Relaxed surfaces of Ti4GaN2 (Cmcm)

Miller indices refer to the conventional cell with roughly a = 3.1 Å, b = 10.4 Å, c = 10.8 Å. A slab's termination, or an adsorbate's site, needn't be the most stable one. Unless it was free, the lattice is the bulk crystal's, which may come from another functional.

A (130) slab with N added as an adsorbate (Ga8N17Ti32), relaxed in RPBE with the first 32 atoms held:
57
Lattice="7.0465 0 0 0 10.8834 0 0 0 23.2437" pbc="T T F"
Ga 6.847 8.163 5.87
Ti 4.857 6.52 6.458
Ti 2.4 8.163 6.464
Ti 4.857 9.805 6.458
N 2.833 6.119 6.657
N 2.833 10.206 6.657
N 5.641 0.696 6.987
N 5.641 4.746 6.987
Ti 0.686 5.524 7.058
Ti 0.686 10.801 7.058
Ga 1.549 2.721 7.286
Ti 3.637 1.116 7.414
Ti 6.021 2.721 7.373
Ti 3.637 4.325 7.414
Ga 4.804 8.163 8.456
Ti 0.352 8.163 8.586
Ti 2.748 6.545 8.739
Ti 2.748 9.78 8.739
N 0.695 6.098 9.012
N 0.695 10.227 9.012
Ti 5.647 0.005 9.226
Ti 5.647 5.437 9.226
N 3.557 0.68 9.437
N 3.557 4.761 9.437
Ti 1.535 1.15 9.726
Ti 3.946 2.721 9.748
Ti 1.535 4.292 9.726
Ga 6.501 2.721 9.913
Ga 2.707 8.163 10.831
Ti 0.627 6.592 11.018
Ti 5.262 8.163 10.996
Ti 0.627 9.733 11.018
N 5.65 6.114 11.312
N 5.65 10.211 11.312
Ti 3.558 5.449 11.511
Ti 3.558 10.876 11.511
N 1.453 0.663 11.747
N 1.453 4.779 11.747
Ti 6.447 1.116 12.026
Ti 6.447 4.326 12.026
Ti 1.805 2.721 12.125
Ga 4.378 2.721 12.253
Ti 5.526 6.573 13.322
Ti 5.526 9.752 13.322
Ti 3.135 8.162 13.37
Ga 0.577 8.163 13.486
Ti 1.512 0.118 13.715
Ti 1.512 5.324 13.715
N 3.542 6.154 13.752
N 3.542 10.171 13.752
N 6.367 0.651 14.035
N 6.367 4.791 14.035
Ti 4.381 1.121 14.347
Ti 4.381 4.321 14.347
Ti 6.623 2.721 14.494
Ga 2.152 2.721 14.823
N 4.799 2.721 15.352

A (130) slab with N added as an adsorbate (Ga8N17Ti32), relaxed in RPBE with the first 32 atoms held:
57
Lattice="7.0465 0 0 0 10.8834 0 0 0 23.2437" pbc="T T F"
Ga 6.847 8.163 5.87
Ti 4.857 6.52 6.458
Ti 2.4 8.163 6.464
Ti 4.857 9.805 6.458
N 2.833 6.119 6.657
N 2.833 10.206 6.657
N 5.641 0.696 6.987
N 5.641 4.746 6.987
Ti 0.686 5.524 7.058
Ti 0.686 10.801 7.058
Ga 1.549 2.721 7.286
Ti 3.637 1.116 7.414
Ti 6.021 2.721 7.373
Ti 3.637 4.325 7.414
Ga 4.804 8.163 8.456
Ti 0.352 8.163 8.586
Ti 2.748 6.545 8.739
Ti 2.748 9.78 8.739
N 0.695 6.098 9.012
N 0.695 10.227 9.012
Ti 5.647 0.005 9.226
Ti 5.647 5.437 9.226
N 3.557 0.68 9.437
N 3.557 4.761 9.437
Ti 1.535 1.15 9.726
Ti 3.946 2.721 9.748
Ti 1.535 4.292 9.726
Ga 6.501 2.721 9.913
Ga 2.707 8.163 10.831
Ti 0.627 6.592 11.018
Ti 5.262 8.163 10.996
Ti 0.627 9.733 11.018
N 5.646 6.12 11.316
N 5.669 10.229 11.303
Ti 3.579 0.007 11.513
Ti 3.559 5.447 11.485
N 1.445 4.784 11.731
N 1.507 0.681 11.768
Ti 6.525 1.133 12.027
Ti 6.431 4.314 11.995
Ga 4.424 2.66 12.25
Ti 1.881 2.785 12.375
Ti 5.602 9.735 13.3
Ti 5.511 6.494 13.361
Ti 3.184 8.189 13.35
Ga 0.598 8.142 13.468
Ti 1.484 0.034 13.706
Ti 1.478 5.449 13.668
N 3.511 6.145 13.698
N 3.611 10.185 13.732
N 6.437 0.668 14.078
N 6.234 4.748 14.05
Ti 4.007 4.237 14.23
Ti 4.486 1.042 14.269
Ti 6.982 2.886 14.367
N 1.898 3.754 14.482
Ga 2.427 2.095 15.378

A (130) slab with N2 beyond the crystal's formula (Ga10N22Ti40), relaxed in r2SCAN:
72
Lattice="6.9662 0 0 0 10.7417 0 0 0 29.014" pbc="T T F"
N 4.36 8.056 8.428
Ga 0.011 8.056 8.957
Ti 2.537 8.056 9.25
Ti 4.778 6.489 9.433
Ti 4.778 9.624 9.434
N 2.811 6.021 9.732
N 2.81 10.092 9.733
N 5.595 0.702 10.041
N 5.595 4.667 10.041
Ti 0.626 5.474 10.029
Ti 0.627 10.639 10.03
Ga 1.563 2.685 10.248
Ti 3.631 1.129 10.425
Ti 3.631 4.242 10.425
Ti 6.018 2.685 10.454
Ga 4.763 8.056 11.517
Ti 0.331 8.056 11.599
Ti 2.714 6.478 11.708
Ti 2.714 9.634 11.708
N 0.679 6.017 11.969
N 0.679 10.095 11.969
Ti 5.567 0.015 12.239
Ti 5.567 5.356 12.239
N 3.499 0.665 12.42
N 3.499 4.706 12.42
Ti 1.499 1.155 12.678
Ti 3.883 2.685 12.739
Ti 1.499 4.216 12.678
Ga 6.4 2.686 12.978
Ga 2.652 8.056 13.774
Ti 0.598 6.464 13.956
Ti 5.201 8.056 13.991
Ti 0.598 9.649 13.956
N 5.564 6.026 14.311
N 5.564 10.087 14.311
Ti 3.492 0 14.507
Ti 3.492 5.371 14.507
N 1.419 0.655 14.703
N 1.419 4.716 14.703
Ti 1.782 2.685 15.023
Ti 6.385 1.093 15.058
Ti 6.385 4.278 15.058
Ga 4.332 2.686 15.24
Ga 0.583 8.056 16.036
Ti 5.485 6.526 16.336
Ti 3.1 8.056 16.275
Ti 5.485 9.587 16.336
N 3.484 6.036 16.594
N 3.484 10.077 16.594
Ti 1.417 5.386 16.775
Ti 1.417 10.726 16.775
N 6.304 0.646 17.045
N 6.304 4.725 17.045
Ti 4.269 1.108 17.306
Ti 4.269 4.263 17.306
Ti 6.652 2.685 17.415
Ga 2.221 2.685 17.497
Ti 3.352 6.5 18.589
Ti 0.966 8.057 18.56
Ti 3.352 9.613 18.589
Ga 5.42 8.056 18.766
Ti 6.357 0.103 18.984
Ti 6.357 5.268 18.985
N 1.388 6.074 18.973
N 1.388 10.039 18.973
N 4.173 0.65 19.281
N 4.173 4.721 19.282
Ti 2.205 1.118 19.58
Ti 2.206 4.253 19.581
Ti 4.446 2.686 19.764
Ga 0.007 2.685 20.057
N 2.624 2.686 20.586

A (130) slab with GaN2Ti2 beyond the crystal's formula (Ga10N20Ti38), relaxed in r2SCAN:
68
Lattice="6.9662 0 0 0 10.7417 0 0 0 25.4524" pbc="T T F"
Ga 6.629 8.026 7.306
Ti 2.261 7.959 7.693
Ti 4.753 9.761 7.682
N 2.761 10.067 7.87
N 2.517 6.013 8.021
N 5.597 0.688 8.244
Ti 0.55 5.452 8.35
Ti 0.727 10.63 8.311
N 5.653 4.559 8.408
Ti 3.683 4.481 8.529
Ga 1.624 2.746 8.556
Ti 3.589 1.122 8.652
Ti 6.041 2.648 8.699
Ga 4.806 7.851 9.37
Ti 0.353 8.079 9.891
Ti 2.793 9.586 9.934
Ti 2.659 6.49 10.013
N 0.642 6.002 10.249
N 0.717 10.108 10.226
Ti 5.579 0.013 10.444
Ti 5.566 5.332 10.475
N 3.507 0.657 10.649
N 3.504 4.719 10.606
Ti 1.508 1.165 10.926
Ti 3.871 2.699 10.899
Ti 1.525 4.203 10.946
Ga 6.392 2.673 11.193
Ga 2.633 8.069 12.044
Ti 5.17 8.061 12.046
Ti 0.582 6.469 12.208
Ti 0.592 9.656 12.201
N 5.549 6.031 12.499
N 5.546 10.076 12.497
Ti 3.492 0 12.726
Ti 3.492 5.371 12.726
N 1.437 0.666 12.955
N 1.435 4.71 12.953
Ti 6.402 4.273 13.245
Ti 6.392 1.085 13.251
Ti 1.813 2.681 13.407
Ga 4.351 2.672 13.408
Ga 0.592 8.068 14.26
Ti 5.459 6.538 14.506
Ti 5.475 9.577 14.527
Ti 3.112 8.043 14.553
N 3.48 6.023 14.846
N 3.476 10.084 14.803
Ti 1.417 5.41 14.977
Ti 1.405 10.728 15.008
N 6.267 0.633 15.227
N 6.341 4.739 15.203
Ti 4.325 4.252 15.44
Ti 4.19 1.156 15.519
Ti 6.63 2.663 15.561
Ga 2.177 2.89 16.082
Ti 0.943 8.094 16.753
Ti 3.394 9.62 16.8
Ti 3.301 6.261 16.923
Ga 5.359 7.996 16.896
N 1.33 6.182 17.045
Ti 6.257 0.112 17.142
Ti 6.434 5.29 17.103
N 1.387 10.054 17.208
N 4.466 4.728 17.432
N 4.223 0.675 17.582
Ti 2.23 0.98 17.771
Ti 4.722 2.783 17.759
Ga 0.354 2.716 18.146
